Relaxed surfaces of GeS2 (P42/nmc)

Miller indices refer to the conventional cell with roughly a = 3.5 Å, c = 11.8 Å. A slab's termination, or an adsorbate's site, needn't be the most stable one. Unless it was free, the lattice is the bulk crystal's, which may come from another functional.

A (001) slab (2 Ge and 4 S atoms), relaxed in r2SCAN:
6
Lattice="3.4863 0 0 0 3.4863 0 0 0 22.4611" pbc="T T F"
S 1.743 0 6.956
Ge 1.743 1.743 8.359
S 0 1.743 9.763
S 1.743 0 12.698
Ge 0 0 14.102
S 0 1.743 15.505
